Relaxed crystal structures

Cs2Se (Fdd2), relaxed in r2SCAN+rVV10:
{"group": "Fdd2", "cell": {"a": 10.823, "b": 18.831, "c": 5.422}, "sites": [["Cs", "16b", 0.0689, 0.1847, 0], ["Se", "8a", 0, 0, 0.2374]]}

Cs2Se3 (Imm2), relaxed in r2SCAN+rVV10:
{"group": "Imm2", "cell": {"a": 10.535, "b": 7.773, "c": 4.506}, "sites": [["Cs", "4c", 0.2976, 0, 0.5], ["Se", "4d", 0, 0.2438, 0.4761], ["Se", "2a", 0, 0, 0.1518]]}

Cs2TeSe2 (Imm2), relaxed in r2SCAN+rVV10:
{"group": "Imm2", "cell": {"a": 10.623, "b": 8.136, "c": 4.287}, "sites": [["Cs", "4c", 0.3012, 0, 0.5], ["Se", "4d", 0, 0.2409, 0.4814], ["Te", "2a", 0, 0, 0.0569]]}

CsTlSe (P3m1), relaxed in r2SCAN+rVV10:
{"group": "P3m1", "cell": {"a": 4.584, "c": 6.467}, "sites": [["Cs", "1a", 0, 0, 0], ["Se", "1b", "1/3", "2/3", 0.3461], ["Tl", "1c", "2/3", "1/3", 0.56]]}

Cs2TeSe3 (Cm), relaxed in r2SCAN+rVV10:
{"group": "Cm", "cell": {"a": 6.705, "b": 15.443, "c": 4.639, "beta": 104.53}, "sites": [["Cs", "4b", 0.569, 0.1664, 0.715], ["Se", "4b", 1.0152, 0.1315, 0.3531], ["Se", "2a", 0.463, 0, 0.1719], ["Te", "2a", 0.0808, 0, 0.0669]]}

Cs2PoSe3 (Cm), relaxed in r2SCAN+rVV10:
{"group": "Cm", "cell": {"a": 6.844, "b": 16.127, "c": 4.224, "beta": 106.58}, "sites": [["Cs", "4b", 0.569, 0.1694, 0.715], ["Se", "4b", 0.0255, 0.1248, 0.3942], ["Se", "2a", 0.479, 0, 0.1648], ["Po", "2a", 0.087, 0, -0.0145]]}

Cs2TeSe3 (Cm), relaxed in r2SCAN+rVV10:
{"group": "Im", "cell": {"a": 6.652, "b": 15.954, "c": 4.759, "beta": 105.33}, "sites": [["Cs", "4b", 0.46, 0.1566, 0.88], ["Se", "4b", 0.899, 0.1257, 0.5694], ["Se", "2a", 0.3361, 0, 1.34], ["Te", "2a", -0.0469, 0, 0.2769]]}

Cs2PoSe3 (Cm), relaxed in r2SCAN+rVV10:
{"group": "Cm", "cell": {"a": 8.08, "b": 11.155, "c": 5.555, "beta": 89.13}, "sites": [["Cs", "4b", 0.5, 0.1799, 0.48], ["Se", "4b", 0.2123, 0.1801, 0.9833], ["Se", "2a", 0.8918, 0, 0.4511], ["Po", "2a", 0.0104, 0, -0.0089]]}

Cs2TeSe3 (Cm), relaxed in r2SCAN+rVV10:
{"group": "Cm", "cell": {"a": 7.683, "b": 11.148, "c": 5.739, "beta": 89.06}, "sites": [["Cs", "4b", 0.5, 0.1789, 0.48], ["Se", "4b", 0.2092, 0.175, 0.9835], ["Se", "2a", 0.9135, 0, 0.432], ["Te", "2a", 0.007, 0, 0.0067]]}

Cs2PoSe3 (Cm), relaxed in r2SCAN+rVV10:
{"group": "Im", "cell": {"a": 6.941, "b": 16.128, "c": 4.224, "beta": 109.09}, "sites": [["Cs", "4b", 0.497, 0.1694, 0.69], ["Se", "4b", 0.9535, 0.1248, 0.4673], ["Se", "2a", 0.407, 0, 0.1502], ["Po", "2a", 0.015, 0, -0.0624]]}

CsTeSe (Cm), relaxed in r2SCAN+rVV10:
{"group": "Cm", "cell": {"a": 6.836, "b": 15.741, "c": 4.775, "beta": 107.26}, "sites": [["Cs", "4b", 0.569, 0.1746, 0.715], ["Se", "4b", 0.0092, 0.1292, 0.3548], ["Te", "2a", 0.4719, 0, 0.1744], ["Te", "2a", 0.0591, 0, 0.0689]]}

RbTeSe (Cm), relaxed in r2SCAN+rVV10:
{"group": "Cm", "cell": {"a": 7.824, "b": 13.891, "c": 5.049, "beta": 120.96}, "sites": [["Rb", "4b", 0.569, 0.1854, 0.715], ["Se", "4b", 0.0699, 0.142, 0.2216], ["Te", "2a", 0.5287, 0, 0.1888], ["Te", "2a", 0.1259, 0, -0.0326]]}

Cs2PoSe3 (Cm), relaxed in r2SCAN+rVV10:
{"group": "Cm", "cell": {"a": 7.759, "b": 15.403, "c": 4.313, "beta": 115.39}, "sites": [["Cs", "4b", 0.569, 0.1775, 0.715], ["Se", "4b", 0.0649, 0.1286, 0.2658], ["Se", "2a", 0.4942, 0, 0.1496], ["Po", "2a", 0.1264, 0, 0.8904]]}
